Relaxed structures from a DFT study of Sc on Al's site next to interstitial H in AlN (P63mc)

They can include metastable forms, forms that only their symmetry keeps from distorting, and reference structures, such as a clean host or a free molecule. Many lattices were held, and may come from another functional. Learned potentials proposed many of the starting structures, and made any amorphous part.

A supercell with the defect (35 Al, 1 H, 36 N and 1 Sc atoms, charge +1), relaxed in r2SCAN:
73
Lattice="-7.7678 -2.6908 -4.9789 7.7678 2.6908 -4.9789 4.6607 -8.0725 4.9789" pbc="T T T"
N 1.578 -0.894 -8.062
N -1.446 -0.845 -8.1
Al 0.043 -1.779 -7.461
N 1.545 -4.491 -5.576
N 4.661 -4.478 -5.57
N 0.001 -1.794 -5.564
N 3.091 -1.809 -5.587
N -1.55 -4.481 -5.55
N -3.107 -1.816 -5.505
N 4.66 0.909 -5.517
Al 4.664 -0.914 -5.158
Al 1.549 -6.283 -4.983
Al 4.657 -6.27 -4.979
Al 0.013 -3.58 -4.969
Al 3.093 -3.607 -4.996
Al -1.55 -0.895 -4.967
Al 1.552 -0.893 -4.985
Al 6.253 1.822 -5.005
Al -3.105 -3.6 -4.93
H 4.664 -2.191 -3.497
N 4.662 -1.208 -3.195
N -4.659 -6.283 -3.082
N -1.563 -6.268 -3.081
N 1.55 -6.293 -3.084
N 4.67 -6.268 -3.084
N 7.768 -6.285 -3.065
N 0.012 -3.585 -3.08
N 3.1 -3.609 -3.082
N 6.221 -3.602 -3.086
N -1.558 -0.892 -3.063
N 1.544 -0.886 -3.079
N 7.782 -0.886 -3.079
N -3.1 -3.589 -3.031
Sc 4.658 0.826 -2.591
Al -3.109 -7.175 -2.492
Al -0.018 -7.161 -2.493
Al 3.123 -7.157 -2.491
Al 6.21 -7.178 -2.494
Al -4.667 -4.499 -2.501
Al -1.531 -4.491 -2.501
Al 1.546 -4.511 -2.49
Al 4.665 -4.505 -2.478
Al 7.775 -4.498 -2.497
Al -3.109 -1.78 -2.488
Al -0.013 -1.795 -2.492
Al 9.337 -1.801 -2.494
Al 2.978 -1.862 -2.428
Al 6.346 -1.858 -2.429
N -1.56 -9.865 -0.589
N 0.006 -7.189 -0.595
N 3.104 -7.181 -0.594
N 6.2 -7.182 -0.601
N -1.53 -4.497 -0.608
N 1.557 -4.49 -0.593
N 4.662 -4.486 -0.588
N 7.762 -4.472 -0.606
N 10.872 -4.468 -0.601
N 0.013 -1.799 -0.601
N 3.108 -1.795 -0.57
Al -0.006 -8.975 0.012
Al -1.538 -6.296 -0.019
Al 1.554 -6.286 -0.006
Al 4.652 -6.283 0
Al 7.725 -6.255 -0.027
Al 0.011 -3.587 -0.008
Al 3.108 -3.605 0.007
Al 6.212 -3.597 0.01
Al 1.548 -0.888 0.01
N 1.542 -6.277 1.891
N 4.631 -6.272 1.895
N 7.657 -6.228 1.856
Al 3.092 -7.165 2.486
Al 6.164 -7.159 2.494

A supercell with the defect (35 Al, 1 H, 36 N and 1 Sc atoms, charge +1), relaxed in HSE06:
73
Lattice="-7.7678 -2.6908 -4.9789 7.7678 2.6908 -4.9789 4.6607 -8.0725 4.9789" pbc="T T T"
N 1.578 -0.893 -8.062
N -1.448 -0.848 -8.099
Al 0.043 -1.778 -7.462
N 1.546 -4.491 -5.576
N 4.661 -4.477 -5.57
N 0.001 -1.794 -5.564
N 3.091 -1.809 -5.586
N -1.55 -4.481 -5.548
N -3.107 -1.817 -5.508
N 4.66 0.91 -5.517
Al 4.664 -0.914 -5.162
Al 1.549 -6.283 -4.983
Al 4.657 -6.27 -4.98
Al 0.014 -3.58 -4.969
Al 3.093 -3.606 -4.996
Al -1.551 -0.895 -4.967
Al 1.551 -0.893 -4.985
Al 6.254 1.823 -5.005
Al -3.105 -3.6 -4.929
H 4.664 -2.19 -3.496
N 4.662 -1.208 -3.193
N -4.659 -6.283 -3.082
N -1.563 -6.268 -3.08
N 1.55 -6.294 -3.084
N 4.67 -6.268 -3.084
N 7.768 -6.285 -3.065
N 0.013 -3.585 -3.08
N 3.1 -3.608 -3.082
N 6.22 -3.601 -3.086
N -1.558 -0.892 -3.063
N 1.544 -0.886 -3.078
N 7.783 -0.885 -3.078
N -3.099 -3.589 -3.029
Sc 4.658 0.825 -2.592
Al -3.109 -7.174 -2.492
Al -0.018 -7.163 -2.493
Al 3.124 -7.158 -2.492
Al 6.21 -7.178 -2.494
Al -4.667 -4.499 -2.502
Al -1.53 -4.491 -2.501
Al 1.547 -4.511 -2.49
Al 4.665 -4.504 -2.478
Al 7.775 -4.498 -2.498
Al -3.109 -1.78 -2.489
Al -0.014 -1.795 -2.492
Al 9.338 -1.801 -2.494
Al 2.976 -1.863 -2.427
Al 6.348 -1.858 -2.427
N -1.56 -9.865 -0.589
N 0.005 -7.189 -0.595
N 3.104 -7.182 -0.594
N 6.199 -7.182 -0.601
N -1.53 -4.497 -0.608
N 1.557 -4.49 -0.593
N 4.662 -4.486 -0.588
N 7.762 -4.472 -0.606
N 10.872 -4.468 -0.601
N 0.013 -1.799 -0.601
N 3.108 -1.795 -0.569
Al -0.006 -8.976 0.011
Al -1.538 -6.295 -0.02
Al 1.554 -6.286 -0.007
Al 4.651 -6.282 -0.001
Al 7.724 -6.254 -0.028
Al 0.011 -3.587 -0.008
Al 3.108 -3.605 0.008
Al 6.212 -3.597 0.01
Al 1.548 -0.888 0.01
N 1.542 -6.277 1.89
N 4.63 -6.271 1.895
N 7.659 -6.23 1.857
Al 3.092 -7.165 2.485
Al 6.163 -7.158 2.493

A supercell with the defect (35 Al, 1 H, 36 N and 1 Sc atoms, charge +1), relaxed in PBEsol:
73
Lattice="-7.7678 -2.6908 -4.9789 7.7678 2.6908 -4.9789 4.6607 -8.0725 4.9789" pbc="T T T"
N -1.457 -0.852 -8.096
N 1.576 -0.893 -8.06
Al 0.04 -1.779 -7.46
N 1.545 -4.491 -5.576
N 4.662 -4.477 -5.569
N 0.001 -1.793 -5.563
N 3.089 -1.809 -5.586
N -1.55 -4.48 -5.544
N -3.108 -1.817 -5.518
N 4.66 0.912 -5.518
Al 4.664 -0.913 -5.16
Al 1.549 -6.282 -4.984
Al 4.656 -6.27 -4.98
Al 0.014 -3.579 -4.968
Al 3.093 -3.605 -4.997
Al -1.552 -0.896 -4.972
Al 1.552 -0.892 -4.985
Al 6.25 1.822 -5.004
Al -3.105 -3.599 -4.93
H 4.665 -2.216 -3.496
N 4.662 -1.212 -3.196
N -4.657 -6.283 -3.081
N -1.561 -6.269 -3.079
N 1.55 -6.292 -3.084
N 4.668 -6.269 -3.084
N 7.767 -6.285 -3.068
N 0.014 -3.584 -3.079
N 3.103 -3.606 -3.082
N 6.217 -3.599 -3.086
N -1.56 -0.892 -3.065
N 1.542 -0.883 -3.079
N 7.785 -0.883 -3.079
N -3.099 -3.587 -3.028
Sc 4.656 0.813 -2.596
Al -3.107 -7.174 -2.492
Al -0.014 -7.163 -2.492
Al 3.12 -7.16 -2.491
Al 6.209 -7.177 -2.495
Al -4.668 -4.499 -2.502
Al -1.529 -4.491 -2.502
Al 1.548 -4.509 -2.491
Al 4.665 -4.505 -2.477
Al 7.774 -4.497 -2.499
Al -3.109 -1.779 -2.487
Al -0.014 -1.793 -2.493
Al 9.338 -1.8 -2.494
Al 2.977 -1.858 -2.426
Al 6.347 -1.853 -2.426
N -1.561 -9.864 -0.588
N 0.007 -7.189 -0.594
N 3.104 -7.181 -0.593
N 6.2 -7.181 -0.601
N -1.528 -4.497 -0.608
N 1.558 -4.489 -0.593
N 4.662 -4.485 -0.587
N 7.762 -4.471 -0.606
N 10.872 -4.468 -0.601
N 0.012 -1.798 -0.601
N 3.108 -1.794 -0.566
Al -0.005 -8.976 0.007
Al -1.538 -6.294 -0.02
Al 1.554 -6.284 -0.007
Al 4.652 -6.282 -0.001
Al 7.727 -6.255 -0.027
Al 0.011 -3.586 -0.008
Al 3.109 -3.604 0.008
Al 6.213 -3.597 0.01
Al 1.546 -0.887 0.01
N 1.541 -6.276 1.89
N 4.632 -6.271 1.895
N 7.667 -6.233 1.86
Al 3.091 -7.165 2.484
Al 6.166 -7.159 2.495

A supercell with the defect (35 Al, 1 H, 36 N and 1 Sc atoms, charge +1), relaxed in RPBE:
73
Lattice="-7.7678 -2.6908 -4.9789 7.7678 2.6908 -4.9789 4.6607 -8.0725 4.9789" pbc="T T T"
N 1.578 -0.893 -8.061
N -1.451 -0.849 -8.098
Al 0.042 -1.779 -7.46
N 1.545 -4.491 -5.576
N 4.662 -4.477 -5.569
N 0 -1.793 -5.562
N 3.088 -1.809 -5.586
N -1.551 -4.48 -5.545
N -3.107 -1.817 -5.509
N 4.66 0.913 -5.517
Al 4.664 -0.913 -5.164
Al 1.549 -6.282 -4.984
Al 4.657 -6.27 -4.98
Al 0.013 -3.58 -4.969
Al 3.093 -3.606 -4.996
Al -1.551 -0.895 -4.969
Al 1.552 -0.892 -4.985
Al 6.252 1.823 -5.006
Al -3.105 -3.599 -4.927
H 4.665 -2.205 -3.503
N 4.662 -1.214 -3.197
N -4.658 -6.283 -3.082
N -1.562 -6.268 -3.08
N 1.549 -6.294 -3.083
N 4.669 -6.268 -3.084
N 7.767 -6.285 -3.065
N 0.014 -3.584 -3.079
N 3.1 -3.61 -3.081
N 6.22 -3.602 -3.086
N -1.558 -0.891 -3.063
N 1.544 -0.883 -3.079
N 7.783 -0.883 -3.079
N -3.099 -3.588 -3.026
Sc 4.657 0.817 -2.592
Al -3.108 -7.174 -2.492
Al -0.016 -7.162 -2.492
Al 3.122 -7.158 -2.492
Al 6.209 -7.178 -2.495
Al -4.668 -4.499 -2.502
Al -1.529 -4.491 -2.501
Al 1.546 -4.511 -2.49
Al 4.665 -4.504 -2.478
Al 7.775 -4.498 -2.498
Al -3.109 -1.779 -2.487
Al -0.013 -1.794 -2.493
Al 9.337 -1.8 -2.495
Al 2.976 -1.861 -2.426
Al 6.348 -1.857 -2.427
N -1.56 -9.864 -0.588
N 0.007 -7.19 -0.595
N 3.104 -7.182 -0.594
N 6.199 -7.181 -0.601
N -1.527 -4.497 -0.607
N 1.557 -4.489 -0.592
N 4.662 -4.485 -0.588
N 7.762 -4.471 -0.606
N 10.872 -4.467 -0.601
N 0.014 -1.799 -0.601
N 3.109 -1.794 -0.566
Al -0.006 -8.976 0.01
Al -1.537 -6.295 -0.02
Al 1.554 -6.285 -0.007
Al 4.652 -6.282 -0.001
Al 7.726 -6.254 -0.029
Al 0.011 -3.586 -0.008
Al 3.108 -3.604 0.007
Al 6.212 -3.597 0.01
Al 1.547 -0.887 0.01
N 1.541 -6.276 1.89
N 4.63 -6.271 1.895
N 7.661 -6.231 1.858
Al 3.091 -7.164 2.484
Al 6.164 -7.159 2.494
